Relaxed point defects in BaGa4O7 (C2/c)

Each is one defect in a periodic cell, named by the atoms that it adds and removes. Nearby atoms may have rearranged, and its site needn't be the most stable one. Unless it was free, the lattice is the bulk crystal's, which may come from another functional.

Sn in place of one Ga atom (Ba8Ga31O56Sn, atomic moments summing to 0.7 μB), loosely relaxed in r2SCAN:
96
Lattice="-1.4555 9.4102 5.6001 -1.4555 -9.4102 5.6001 12.2077 0 5.5943" pbc="T T T"
Ga 1.987 -0.761 1.633
O 3.771 -0.639 2.195
O 0.921 -0.166 3.006
O 0.024 2.51 3.865
Ga 4.278 -0.772 4.011
O -1.095 -4.431 4.24
Ba -1.012 -1.708 4.198
Ga 7.413 -0.587 4.336
O 5.778 0.216 4.276
Ga 0.514 -5.267 4.355
Ga 0.338 4.227 4.357
O 4.34 -2.51 4.463
Sn 1.422 1.143 4.48
O 3.034 -0.004 5.152
O 10.644 -0.252 5.324
O 3.743 4.238 5.309
O 3.72 -5.168 5.352
O 0.22 0.333 5.884
O 0.87 -5.31 6.216
O 7.828 -0.543 6.176
O 0.878 4.173 6.177
O 0.075 -2.435 6.548
O 6.858 2.284 6.547
O 0.023 7.037 6.569
Ga 9.594 -0.76 6.741
Ga 2.644 3.722 6.678
Ga 2.643 -5.579 6.772
Ga 3.488 0.409 6.918
Ba -1.737 1.851 6.928
Ba 11.835 1.859 6.911
Ba 4.981 -2.972 7.016
O -1.816 4.536 7.047
Ga -0.237 -4.097 7.149
Ba 4.889 6.443 7.094
Ga 7.317 -5.514 7.243
O 5.127 -0.302 7.16
Ga 6.702 0.597 7.155
Ga 7.279 3.911 7.247
Ga -0.202 5.361 7.185
Ga 0.556 -0.839 7.275
O 3.071 2.096 7.387
O 3.024 -7.195 7.52
O 10.071 -2.359 7.454
O 9.077 -5.186 7.802
O 9.043 4.214 7.797
O 2.329 -0.732 7.874
O 3 -4.387 8.143
O 9.901 0.431 8.121
O 3.006 4.82 8.107
O 6.248 -5.042 8.662
O -0.519 -0.305 8.658
O 6.206 4.37 8.661
O 0.164 -4.201 8.999
O 7.078 0.596 9.005
O 0.207 5.351 9.04
O 6.165 -2.269 9.318
O -0.617 2.491 9.31
O 6.213 7.164 9.301
Ga 8.848 0.898 9.547
Ga 2.019 5.394 9.532
Ga 9.483 -5.22 9.643
Ga 1.94 -3.945 9.573
Ga 9.439 4.183 9.64
Ga 2.685 -0.681 9.719
Ba 4.326 -6.511 9.779
Ba -2.537 -1.671 9.793
Ba 4.287 2.85 9.766
O 10.985 5.13 9.81
Ga 5.935 -0.59 9.911
O 4.284 0.171 9.871
Ga -0.174 0.88 10.031
Ga 6.569 -3.87 10.063
Ga 6.546 5.546 10.056
O 9.209 -6.9 10.225
O 2.346 -2.34 10.34
O 9.126 2.533 10.287
O 8.341 -4.084 10.619
O 1.588 0.575 10.607
O 8.31 5.327 10.626
O 9.229 -0.277 10.928
O 5.461 -4.341 11.449
O -1.241 0.416 11.446
O 5.476 5.05 11.451
O 6.36 -0.523 11.76
O 5.372 2.288 12.147
Ga 8.131 -0.745 12.322
Ga 8.781 5.363 12.442
Ga 8.744 -4.037 12.464
Ga 1.955 0.587 12.455
O 10.343 -4.88 12.624
O 3.563 -0.234 12.661
Ga 5.187 0.588 12.717
O 8.562 -2.349 13.051
O 8.463 0.439 13.71
O 5.603 0.592 14.565
Ga 7.367 0.888 15.108

Sn in place of one Ga atom (Ba8Ga31O56Sn, charge +1), loosely relaxed in HSE06:
96
Lattice="-1.4555 9.4102 5.6001 -1.4555 -9.4102 5.6001 12.2077 0 5.5943" pbc="T T T"
Ga 1.935 -0.842 1.63
O 3.659 -0.507 2.259
O 0.82 -0.402 3.058
O 0.782 2.539 3.681
Ga 4.178 -0.645 4.062
O -1.079 -4.51 4.206
O 5.755 0.196 4.19
O -1.089 4.956 4.197
Ga 0.545 4.228 4.344
Ga 0.544 -5.302 4.356
Ga 7.366 -0.609 4.381
Sn 1.213 0.855 4.483
O 3.862 -2.291 4.665
O 3.048 0.535 5.076
O 3.802 -5.068 5.333
O 3.8 4.341 5.315
O 10.574 -0.292 5.361
O 0.073 0.391 5.964
O 0.969 -5.221 6.187
O 7.765 -0.573 6.219
O 0.971 4.16 6.167
O 0.035 -2.395 6.54
O 6.891 2.263 6.547
O 0.044 6.965 6.542
Ga 2.732 -5.511 6.747
Ga 2.746 3.909 6.741
Ga 9.533 -0.824 6.766
Ba 11.756 1.836 6.93
O -1.795 -4.882 7.012
Ba 5.065 -2.922 6.996
O 5.039 -0.225 7.002
Ga 3.442 0.591 6.971
O -1.799 4.496 7.001
Ba 5.079 6.502 6.987
Ga -0.176 -4.08 7.137
Ga 7.346 -5.531 7.233
Ga 6.645 0.602 7.173
Ga 7.352 3.875 7.234
Ga -0.184 5.291 7.153
Ga 0.45 -0.834 7.343
O 10 -2.445 7.425
O 3.142 2.285 7.45
O 3.128 -7.123 7.475
O 9.129 -5.284 7.762
O 9.134 4.117 7.769
O 2.218 -0.527 7.852
O 3.088 -4.344 8.129
O 3.076 5.07 8.128
O 9.874 0.319 8.172
O 6.303 -5.024 8.645
O 6.29 4.371 8.635
O -0.635 -0.355 8.713
O 0.253 -4.098 8.976
O 7.029 0.589 9.017
O 0.24 5.229 8.981
O 6.156 -2.252 9.354
O -0.725 2.421 9.38
O 6.159 7.141 9.356
Ga 2.031 -3.88 9.541
Ga 2.002 5.502 9.545
Ga 9.507 -5.289 9.605
Ga 8.801 0.835 9.565
Ga 9.526 4.107 9.614
Ga 2.652 -0.593 9.701
O 4.267 0.227 9.742
Ba 4.351 -6.498 9.785
Ba 10.963 -1.862 9.832
Ba 4.328 2.925 9.795
Ga 6.623 -3.861 10.039
Ga 5.88 -0.583 9.953
Ga 6.617 5.525 10.032
Ga -0.276 0.82 10.089
O 9.225 -6.953 10.212
O 9.316 2.438 10.236
O 2.453 -2.278 10.27
O 8.409 -4.097 10.572
O 1.484 0.536 10.644
O 8.392 5.27 10.569
O 9.109 -0.32 10.968
O 5.57 -4.375 11.44
O 5.556 5.03 11.436
O -1.349 0.363 11.502
O 6.262 -0.569 11.802
O 5.413 2.268 12.158
Ga 8.792 -4.094 12.426
Ga 8.03 -0.829 12.354
Ga 8.8 5.302 12.405
Ga 1.912 0.617 12.476
O 3.525 -0.199 12.565
Ba 10.256 1.827 12.675
Ga 5.137 0.603 12.763
O 8.507 -2.435 13.039
O 8.364 0.321 13.757
O 5.542 0.577 14.605
Ga 7.304 0.837 15.148
Ba 9.58 -1.784 15.412

Sn in place of one Ga atom (Ba8Ga31O56Sn, atomic moments summing to 0.7 μB), loosely relaxed in HSE06:
96
Lattice="-1.4555 9.4102 5.6001 -1.4555 -9.4102 5.6001 12.2077 0 5.5943" pbc="T T T"
Ga 1.951 -0.769 1.65
O 3.728 -0.596 2.218
O 0.891 -0.195 3.034
O 0.097 2.544 3.795
Ga 4.239 -0.75 4.027
O -1.08 -4.452 4.218
Ba -1.053 -1.727 4.205
O 5.771 0.195 4.223
Ga 0.528 -5.277 4.349
Ga 7.395 -0.597 4.347
Ga 0.388 4.238 4.342
O 4.206 -2.466 4.526
Sn 1.355 1.116 4.486
O 3.034 0.094 5.151
O 3.761 -5.161 5.34
O 10.603 -0.259 5.331
O 3.778 4.282 5.31
O 0.16 0.348 5.89
O 0.926 -5.259 6.197
O 7.809 -0.539 6.182
O 0.922 4.191 6.16
O 0.044 -2.412 6.555
O 6.873 2.276 6.574
O 0.014 7.029 6.584
Ga 2.687 3.772 6.685
Ga 2.69 -5.564 6.76
Ga 9.568 -0.778 6.75
Ga 3.471 0.449 6.925
Ba 11.799 1.851 6.918
Ba 5.022 -2.962 7.019
Ba -1.813 1.847 6.979
O -1.811 4.538 7.025
Ba 4.97 6.45 7.043
Ga -0.21 -4.086 7.139
O 5.105 -0.289 7.114
Ga 7.327 -5.522 7.246
Ga 6.681 0.593 7.168
Ga -0.194 5.346 7.168
Ga 0.508 -0.819 7.281
Ga 7.319 3.898 7.255
O 10.047 -2.375 7.447
O 3.149 2.157 7.377
O 3.094 -7.171 7.5
O 9.086 -5.191 7.8
O 9.079 4.205 7.804
O 2.273 -0.645 7.878
O 3.035 -4.383 8.135
O 9.866 0.402 8.133
O 3.056 4.873 8.11
O 6.266 -5.048 8.663
O -0.565 -0.313 8.668
O 6.251 4.372 8.661
O 0.206 -4.191 8.981
O 7.056 0.573 9.012
O 0.241 5.282 9.006
O -0.672 2.462 9.344
O 6.174 7.147 9.337
O 6.149 -2.279 9.35
Ga 2.036 5.396 9.527
Ga 9.502 -5.235 9.634
Ga 1.977 -3.931 9.556
Ga 8.821 0.886 9.554
Ga 9.477 4.167 9.646
Ga 2.666 -0.653 9.713
Ba 4.333 -6.524 9.798
O 4.274 0.176 9.831
Ba 4.316 2.86 9.758
O 11.02 5.108 9.822
Ga 5.909 -0.603 9.932
Ga -0.22 0.855 10.048
Ga 6.586 -3.881 10.059
Ga 6.574 5.536 10.058
O 9.222 -6.913 10.202
O 2.409 -2.332 10.298
O 9.155 2.514 10.269
O 8.356 -4.108 10.613
O 1.534 0.541 10.632
O 8.334 5.308 10.62
O 9.184 -0.279 10.938
O 5.509 -4.368 11.454
O -1.285 0.393 11.461
O 5.51 5.039 11.454
O 6.331 -0.529 11.771
O 5.397 2.281 12.158
Ga 8.099 -0.766 12.328
Ga 8.788 5.356 12.441
Ga 8.767 -4.045 12.454
Ga 1.943 0.587 12.47
O 10.372 -4.864 12.608
O 3.556 -0.224 12.619
Ga 5.17 0.594 12.732
O 8.542 -2.367 13.038
O 8.423 0.403 13.72
O 5.589 0.573 14.573
Ga 7.347 0.878 15.115
Ba 9.641 -1.694 15.398

Sn in place of one Ga atom (Ba8Ga31O56Sn, charge -1), relaxed in HSE06:
96
Lattice="-1.4555 9.4102 5.6001 -1.4555 -9.4102 5.6001 12.2077 0 5.5943" pbc="T T T"
Ga 1.966 -0.713 1.654
O 3.761 -0.605 2.196
O 0.922 -0.069 3
O -0.175 2.501 3.914
Ga 4.26 -0.817 4.018
O -1.088 -4.419 4.219
Ba -0.911 -1.625 4.185
Ga 0.515 -5.256 4.342
O 4.477 -2.583 4.294
Ga 7.405 -0.585 4.32
O 5.764 0.193 4.256
Ga 0.294 4.178 4.337
Sn 1.505 1.289 4.48
O 2.985 -0.293 5.198
O 10.64 -0.253 5.319
O 3.733 -5.124 5.37
O 3.773 4.317 5.351
O 0.262 0.362 5.868
O 0.889 -5.269 6.201
O 7.838 -0.513 6.155
O 0.879 4.195 6.158
O 0.036 -2.412 6.578
O 6.863 2.28 6.594
Ga 2.637 3.633 6.615
O 0.008 7.072 6.605
Ga 9.591 -0.755 6.734
Ga 2.652 -5.556 6.777
Ga 3.474 0.333 6.851
Ba -1.682 1.873 6.857
Ba 4.975 -2.973 6.982
Ba 11.824 1.862 6.974
O -1.814 4.567 7.028
Ba 4.817 6.418 7.137
Ga -0.238 -4.084 7.153
O 5.136 -0.331 7.153
Ga 6.691 0.582 7.158
Ga -0.192 5.379 7.169
Ga 7.309 -5.518 7.259
Ga 0.557 -0.803 7.251
O 3.209 2.051 7.32
Ga 7.276 3.915 7.271
O 3.111 -7.159 7.487
O 10.066 -2.341 7.462
O 9.055 -5.143 7.834
O 9.032 4.253 7.823
O 2.307 -0.713 7.906
O 9.861 0.439 8.11
O 2.988 4.675 8.099
O 2.98 -4.37 8.154
O 6.228 -5.076 8.675
O -0.514 -0.285 8.65
O 6.206 4.374 8.683
O 0.154 -4.249 8.995
O 7.079 0.531 8.999
O 0.227 5.34 9.023
O 6.126 -2.312 9.336
O -0.605 2.506 9.306
O 6.22 7.157 9.322
Ga 8.832 0.906 9.546
Ga 2.045 5.357 9.494
Ga 1.916 -3.936 9.586
Ga 9.493 -5.213 9.664
Ga 2.674 -0.679 9.731
Ba 4.285 2.815 9.745
Ga 9.443 4.184 9.665
Ba 4.262 -6.526 9.83
Ba -2.515 -1.661 9.792
O 10.973 5.156 9.804
Ga 5.926 -0.63 9.918
O 4.287 0.138 9.893
Ga -0.18 0.89 10.024
Ga 6.542 -3.906 10.073
Ga 6.548 5.545 10.075
O 9.243 -6.901 10.219
O 2.316 -2.33 10.349
O 9.028 2.547 10.281
O 8.311 -4.122 10.639
O 1.578 0.577 10.623
O 8.301 5.32 10.654
O 9.251 -0.251 10.926
O -1.247 0.423 11.43
O 5.451 -4.359 11.469
O 5.488 5.054 11.477
O 6.386 -0.501 11.751
O 5.399 2.287 12.151
Ga 8.156 -0.717 12.318
Ga 8.74 -4.022 12.475
Ga 1.969 0.594 12.47
Ga 8.776 5.379 12.467
O 10.342 -4.856 12.601
O 3.578 -0.225 12.662
Ga 5.199 0.589 12.713
O 8.569 -2.328 13.029
O 8.478 0.454 13.707
O 5.63 0.568 14.556
Ga 7.388 0.895 15.108

Ge in place of one Ga atom (Ba8Ga31GeO56, charge +1), loosely relaxed in r2SCAN:
96
Lattice="-1.4555 9.4102 5.6001 -1.4555 -9.4102 5.6001 12.2077 0 5.5943" pbc="T T T"
Ga 1.975 -0.815 1.644
O 3.726 -0.558 2.21
O 0.931 -0.302 3.128
O 0.84 2.395 3.823
Ga 4.151 -0.61 4.048
O 5.738 0.236 4.164
O -1.083 4.9 4.238
O -1.103 -4.492 4.256
Ga 0.519 -5.299 4.371
Ga 7.353 -0.585 4.362
Ga 0.539 4.128 4.388
Ge 1.254 0.814 4.471
O 3.789 -2.239 4.696
O 2.963 0.595 5.002
O 10.611 -0.333 5.348
O 3.782 4.362 5.35
O 3.785 -5.038 5.352
O 0.218 0.366 5.831
O 0.933 -5.261 6.212
O 7.76 -0.558 6.201
O 0.935 4.158 6.222
O 0.016 -2.417 6.543
O 6.874 2.28 6.534
O -0.036 7.002 6.604
Ga 9.532 -0.827 6.745
Ga 2.71 -5.511 6.759
Ga 2.716 3.922 6.771
O 5.021 -0.203 6.921
Ga 3.418 0.62 6.899
Ba 5.036 -2.908 7
Ba 11.807 1.816 6.954
O -1.83 4.481 7.042
Ba 5.041 6.514 6.988
O -1.819 -4.931 7.063
Ga 7.328 -5.526 7.24
Ga -0.207 -4.102 7.156
Ga 6.634 0.612 7.157
Ga 7.327 3.89 7.241
Ga -0.222 5.304 7.183
Ga 0.504 -0.84 7.278
O 9.954 -2.451 7.444
O 3.115 -7.129 7.482
O 3.123 2.291 7.466
O 9.112 -5.301 7.775
O 2.266 -0.56 7.804
O 9.112 4.112 7.777
O 3.06 -4.338 8.146
O 9.909 0.317 8.154
O 3.047 5.097 8.156
O -0.588 -0.313 8.639
O 6.256 4.371 8.646
O 6.27 -5.037 8.651
O 0.215 -4.165 9
O 7.042 0.577 8.998
O 0.194 5.281 9.02
O 6.158 -2.254 9.334
O 6.131 7.152 9.345
O -0.701 2.44 9.354
Ga 8.819 0.814 9.547
Ga 9.497 -5.305 9.618
Ga 1.989 -3.881 9.557
Ga 9.505 4.097 9.619
Ga 1.967 5.541 9.569
Ga 2.67 -0.592 9.665
O 4.289 0.225 9.726
Ba 4.319 -6.475 9.793
Ba 11.057 -1.849 9.783
Ba 4.294 2.929 9.806
Ga 6.608 -3.865 10.041
Ga 5.902 -0.586 9.957
Ga 6.6 5.537 10.037
Ga -0.236 0.835 10.057
O 9.249 -6.973 10.249
O 9.301 2.421 10.243
O 2.37 -2.256 10.274
O 8.389 -4.117 10.581
O 1.535 0.585 10.607
O 8.382 5.276 10.571
O 9.163 -0.346 10.952
O 5.541 -4.347 11.45
O 5.538 5.056 11.45
O -1.309 0.356 11.476
O 6.301 -0.567 11.798
O 5.421 2.274 12.134
Ga 8.074 -0.833 12.349
Ga 8.778 -4.114 12.426
Ga 8.769 5.295 12.415
Ga 1.952 0.624 12.453
O 3.561 -0.205 12.553
Ba 10.328 1.811 12.639
Ga 5.176 0.605 12.757
O 8.518 -2.448 13.055
O 8.413 0.331 13.746
O 5.566 0.583 14.602
Ga 7.342 0.822 15.147
Ba 9.642 -1.798 15.394

Ge in place of one Ga atom (Ba8Ga31GeO56, charge -1), loosely relaxed in r2SCAN:
96
Lattice="-1.4555 9.4102 5.6001 -1.4555 -9.4102 5.6001 12.2077 0 5.5943" pbc="T T T"
Ba -0.333 1.886 1.396
Ga 1.991 -0.657 1.695
O 0.996 0.056 3.068
O 1.643 -4.019 3.457
Ga 4.259 -0.794 4.007
O -0.156 2.406 4.014
Ba -0.846 -1.652 4.133
O 5.775 0.209 4.238
Ga 0.496 -5.256 4.343
O 4.456 -2.564 4.33
Ga 7.414 -0.585 4.308
Ga 0.288 4.121 4.354
Ge 1.417 1.252 4.514
O 2.963 -0.193 5.122
O 10.688 -0.265 5.322
O 3.703 -5.132 5.375
O 3.744 4.295 5.363
O 0.336 0.349 5.798
O 7.846 -0.525 6.146
O 0.848 -5.315 6.213
O 0.852 4.218 6.177
O 0.057 -2.427 6.553
O 6.865 2.284 6.569
Ga 2.596 3.627 6.634
Ga 9.605 -0.754 6.726
O -0.097 7.138 6.706
Ga 2.62 -5.584 6.781
Ga 3.462 0.358 6.795
Ba -1.619 1.888 6.831
Ba 4.926 -2.961 6.998
O 5.122 -0.315 7.11
Ga 6.694 0.581 7.139
O -1.83 4.559 7.056
Ba 4.786 6.431 7.135
Ga -0.253 -4.091 7.154
Ga 0.603 -0.815 7.213
Ga -0.218 5.404 7.191
Ga 7.288 -5.518 7.258
Ga 7.262 3.92 7.27
O 3.149 2.045 7.359
O 3.071 -7.194 7.497
O 10.049 -2.343 7.485
O 9.041 -5.161 7.833
O 9.02 4.248 7.827
O 2.349 8.746 7.761
O 2.361 -0.77 7.855
O 9.91 0.449 8.1
O 2.945 4.704 8.104
O 2.952 -4.394 8.161
O -0.466 -0.267 8.61
O 6.201 -5.08 8.677
O 6.175 4.361 8.685
O 0.122 -4.267 9.006
O 7.102 0.526 8.979
O 6.131 -2.31 9.309
O -0.577 2.521 9.275
O 6.226 7.156 9.294
Ga 8.859 0.895 9.534
Ga 2.012 5.379 9.514
Ga 1.887 -3.949 9.595
Ga 9.478 -5.215 9.667
Ga 2.697 -0.69 9.696
Ga 9.42 4.183 9.674
Ba 4.255 -6.533 9.82
O 11.101 -4.405 9.838
Ba -2.457 -1.671 9.797
Ba 4.238 2.8 9.751
O 10.975 5.126 9.825
Ga 5.955 -0.629 9.914
O 4.307 0.133 9.892
Ga -0.143 0.905 10.003
Ga 6.53 -3.903 10.075
Ga 6.529 5.544 10.075
O 9.246 -6.903 10.251
O 2.284 -2.328 10.344
O 9 2.541 10.295
O 8.301 -4.113 10.642
O 1.624 0.599 10.588
O 8.29 5.335 10.658
O 9.309 -0.264 10.916
O -1.206 0.433 11.425
O 5.422 -4.34 11.472
O 5.454 5.059 11.474
O 6.428 -0.5 11.746
O 5.378 2.283 12.138
Ga 8.202 -0.711 12.319
Ga 1.994 0.577 12.446
Ga 8.728 -4.021 12.478
Ga 8.757 5.377 12.477
O 10.325 -4.874 12.628
O 3.601 -0.247 12.659
Ga 5.224 0.578 12.711
O 8.592 -2.326 13.058
O 8.532 0.468 13.71
O 5.654 0.57 14.556
Ga 7.418 0.891 15.11

Ge in place of one Ga atom (Ba8Ga31GeO56, atomic moments summing to 0.6 μB), loosely relaxed in r2SCAN:
96
Lattice="-1.4555 9.4102 5.6001 -1.4555 -9.4102 5.6001 12.2077 0 5.5943" pbc="T T T"
Ga 1.968 -0.809 1.642
O 3.746 -0.597 2.182
O 0.889 -0.269 3.034
O 0.737 2.485 3.806
Ga 4.149 -0.585 4.042
O 5.777 0.214 4.063
Ba -1.054 -1.789 4.187
O -1.082 4.87 4.321
Ga 0.508 -5.312 4.37
O -1.114 -4.486 4.353
Ga 7.375 -0.599 4.363
Ge 0.515 4.125 4.382
Ga 1.252 0.818 4.474
O 3.848 -2.244 4.677
O 3.033 0.625 4.986
O 10.627 -0.341 5.339
O 3.752 -5.036 5.364
O 3.758 4.35 5.353
O 0.166 0.339 5.861
O 0.896 -5.329 6.231
O 7.78 -0.572 6.2
O 0.914 4.169 6.168
O 6.878 2.268 6.533
O 0.011 6.99 6.549
O 0.048 -2.451 6.556
Ga 9.556 -0.825 6.748
Ga 2.685 -5.542 6.766
Ga 2.713 3.87 6.774
O 5.047 -0.217 6.867
Ga 3.422 0.591 6.856
Ba 4.988 -2.907 7.011
Ba 11.848 1.775 6.957
Ba 4.994 6.516 7.022
Ga -0.24 -4.126 7.125
O -1.836 4.474 7.101
O -1.859 -4.941 7.167
Ga 6.646 0.595 7.162
Ga 7.293 3.885 7.248
Ga -0.243 5.335 7.198
Ga 7.306 -5.523 7.251
Ga 0.513 -0.835 7.257
O 3.129 -7.155 7.477
O 10.005 -2.439 7.456
O 3.095 2.251 7.488
O 9.089 -5.275 7.794
O 2.295 -0.609 7.785
O 9.079 4.125 7.797
O 9.912 0.341 8.141
O 3.008 -4.36 8.157
O 3.008 5.058 8.152
O 6.226 -5.058 8.657
O -0.562 -0.345 8.658
O 6.227 4.348 8.666
O 0.152 -4.164 9.045
O 7.056 0.562 8.998
O 0.172 5.306 9.035
O 6.144 -2.272 9.336
O -0.663 2.446 9.322
O 6.174 7.141 9.333
Ga 8.832 0.8 9.548
Ga 9.493 -5.299 9.63
Ga 1.975 -3.869 9.578
Ga 2.688 -0.591 9.647
Ga 9.468 4.073 9.626
Ga 1.955 5.549 9.574
O 4.315 0.218 9.662
Ba 4.281 -6.515 9.803
Ba -2.542 -1.751 9.795
Ba 4.253 2.907 9.83
Ga 6.57 -3.888 10.049
Ga 5.913 -0.597 9.959
Ga -0.209 0.836 10.042
Ga 6.588 5.524 10.051
O 9.278 -6.979 10.244
O 2.367 -2.249 10.288
O 9.288 2.41 10.268
O 8.35 -4.147 10.595
O 1.569 0.611 10.582
O 8.382 5.271 10.584
O 9.178 -0.372 10.94
O -1.292 0.348 11.441
O 5.496 -4.347 11.463
O 5.515 5.065 11.464
O 6.322 -0.57 11.796
O 5.427 2.272 12.135
Ga 8.094 -0.84 12.345
Ga 8.753 -4.118 12.427
Ga 1.964 0.594 12.44
Ga 8.766 5.296 12.431
O 3.589 -0.217 12.46
Ba 10.38 1.767 12.616
Ga 5.188 0.597 12.758
O 8.532 -2.45 13.07
O 8.441 0.326 13.742
O 5.588 0.574 14.596
Ga 7.362 0.82 15.141

Ge in place of one Ga atom (Ba8Ga31GeO56, charge +1), loosely relaxed in HSE06:
96
Lattice="-1.4555 9.4102 5.6001 -1.4555 -9.4102 5.6001 12.2077 0 5.5943" pbc="T T T"
Ga 1.967 -0.804 1.644
O 3.71 -0.535 2.217
O 0.929 -0.292 3.132
O 0.835 2.385 3.84
Ga 4.151 -0.613 4.046
O -1.099 -4.507 4.249
O 5.739 0.22 4.164
O -1.077 4.882 4.232
Ga 0.525 -5.301 4.369
Ga 7.355 -0.59 4.359
Ga 0.546 4.122 4.386
Ge 1.242 0.806 4.482
O 3.811 -2.246 4.674
O 2.947 0.576 5.006
O 10.608 -0.327 5.346
O 3.782 4.368 5.347
O 3.783 -5.034 5.35
O 0.209 0.356 5.832
O 0.945 -5.242 6.205
O 7.772 -0.539 6.193
O 0.95 4.182 6.211
O 0.007 -2.414 6.563
O 6.865 2.284 6.552
O -0.038 7.011 6.618
Ga 9.537 -0.826 6.743
Ga 2.716 -5.506 6.758
Ga 2.724 3.923 6.767
O 5.013 -0.185 6.924
Ga 3.407 0.622 6.905
Ba 5.032 -2.907 6.995
Ba 11.802 1.812 6.964
O -1.823 4.5 7.038
Ba 5.039 6.507 6.992
O -1.818 -4.918 7.052
Ga 7.325 -5.521 7.243
Ga -0.205 -4.103 7.155
Ga 6.632 0.613 7.152
Ga 7.323 3.894 7.245
Ga -0.213 5.311 7.179
Ga 0.492 -0.836 7.284
O 9.973 -2.445 7.431
O 3.133 -7.125 7.46
O 3.134 2.295 7.454
O 9.104 -5.279 7.785
O 2.248 -0.542 7.813
O 9.101 4.135 7.79
O 3.061 -4.341 8.145
O 9.903 0.315 8.149
O 3.049 5.087 8.153
O -0.593 -0.307 8.644
O 6.26 4.377 8.65
O 6.272 -5.031 8.654
O 0.228 -4.187 8.993
O 7.052 0.557 8.986
O 0.208 5.26 9.011
O 6.144 -2.262 9.351
O -0.717 2.435 9.368
O 6.124 7.145 9.362
Ga 8.823 0.811 9.544
Ga 9.497 -5.307 9.623
Ga 1.997 -3.883 9.554
Ga 9.507 4.094 9.627
Ga 1.976 5.535 9.564
Ga 2.669 -0.591 9.667
O 4.29 0.212 9.729
Ba 4.314 -6.472 9.792
Ba 11.041 -1.838 9.798
Ba 4.296 2.937 9.808
Ga 6.603 -3.87 10.046
Ga 5.904 -0.589 9.951
Ga 6.595 5.532 10.043
Ga -0.247 0.833 10.061
O 9.262 -6.98 10.23
O 9.302 2.417 10.23
O 2.391 -2.26 10.256
O 8.379 -4.138 10.591
O 1.518 0.564 10.611
O 8.373 5.256 10.581
O 9.157 -0.342 10.947
O 5.542 -4.353 11.453
O -1.316 0.356 11.477
O 5.539 5.052 11.455
O 6.311 -0.547 11.789
O 5.41 2.279 12.153
Ga 8.079 -0.831 12.342
Ga 8.777 -4.109 12.432
Ga 8.772 5.298 12.418
Ga 1.948 0.623 12.45
O 3.559 -0.192 12.554
Ba 10.332 1.809 12.621
Ga 5.174 0.607 12.753
O 8.533 -2.44 13.042
O 8.411 0.324 13.742
O 5.578 0.559 14.593
Ga 7.346 0.815 15.143
Ba 9.639 -1.798 15.398

Ge in place of one Ga atom (Ba8Ga31GeO56, charge -1), relaxed in HSE06:
96
Lattice="-1.4555 9.4102 5.6001 -1.4555 -9.4102 5.6001 12.2077 0 5.5943" pbc="T T T"
Ba -0.355 1.87 1.402
Ga 1.971 -0.667 1.698
O 3.778 -0.62 2.179
O 0.965 0.029 3.066
Ga 4.248 -0.789 4.017
O -0.123 2.425 3.976
O -1.097 -4.425 4.241
Ba -0.881 -1.637 4.153
O 5.773 0.198 4.226
Ga 0.508 -5.261 4.348
O 4.442 -2.557 4.33
Ga 7.409 -0.587 4.312
Ga 0.308 4.129 4.352
Ge 1.388 1.241 4.509
O 2.96 -0.207 5.144
O 10.663 -0.269 5.316
O 3.75 4.302 5.345
O 3.726 -5.125 5.369
O 0.292 0.352 5.8
O 7.844 -0.505 6.145
O 0.88 -5.275 6.208
O 0.873 4.219 6.174
O 0.035 -2.412 6.573
O 6.859 2.286 6.589
Ga 2.622 3.646 6.632
Ga 9.597 -0.757 6.725
O -0.063 7.119 6.691
Ga 2.647 -5.564 6.774
Ga 3.457 0.371 6.801
Ba -1.652 1.877 6.851
Ba 4.957 -2.957 6.988
O 5.119 -0.306 7.112
Ga 6.686 0.584 7.147
O -1.823 4.568 7.051
Ba 4.816 6.432 7.125
Ga -0.245 -4.083 7.155
Ga 0.576 -0.796 7.217
Ga -0.208 5.397 7.184
Ga 7.299 -5.516 7.264
O 3.186 2.068 7.336
Ga 7.265 3.918 7.273
O 3.109 -7.17 7.476
O 10.054 -2.344 7.463
O 9.046 -5.148 7.841
O 9.02 4.259 7.83
O 2.321 -0.711 7.871
O 9.885 0.434 8.102
O 2.981 4.711 8.102
O 2.975 -4.383 8.154
O -0.496 -0.267 8.616
O 6.218 -5.082 8.681
O 6.193 4.368 8.688
O 0.146 -4.27 8.999
O 7.094 0.514 8.985
O 0.216 5.343 9.038
O 6.124 -2.316 9.337
O -0.606 2.504 9.309
O 6.207 7.15 9.32
Ga 8.847 0.891 9.536
Ga 2.034 5.373 9.504
Ga 1.909 -3.944 9.582
Ga 9.489 -5.224 9.669
Ga 2.685 -0.681 9.699
Ba 4.26 2.812 9.743
Ga 9.434 4.178 9.669
Ba 4.256 -6.532 9.826
Ba -2.48 -1.68 9.8
O 10.987 5.112 9.828
Ga 5.939 -0.632 9.919
O 4.298 0.131 9.878
Ga -0.17 0.887 10.016
Ga 6.534 -3.911 10.076
Ga 6.537 5.54 10.078
O 9.254 -6.914 10.228
O 2.316 -2.33 10.325
O 9.041 2.532 10.276
O 8.301 -4.139 10.647
O 1.59 0.571 10.605
O 8.292 5.307 10.66
O 9.274 -0.262 10.921
O -1.233 0.418 11.43
O 5.438 -4.352 11.474
O 5.478 5.059 11.484
O 6.409 -0.493 11.746
O 5.393 2.288 12.151
Ga 8.178 -0.718 12.318
Ga 8.733 -4.024 12.477
Ga 1.981 0.586 12.454
Ga 8.766 5.376 12.474
O 10.334 -4.859 12.626
O 3.593 -0.226 12.641
Ga 5.215 0.588 12.712
O 8.579 -2.33 13.038
O 8.506 0.452 13.707
O 5.651 0.552 14.549
Ga 7.41 0.883 15.108
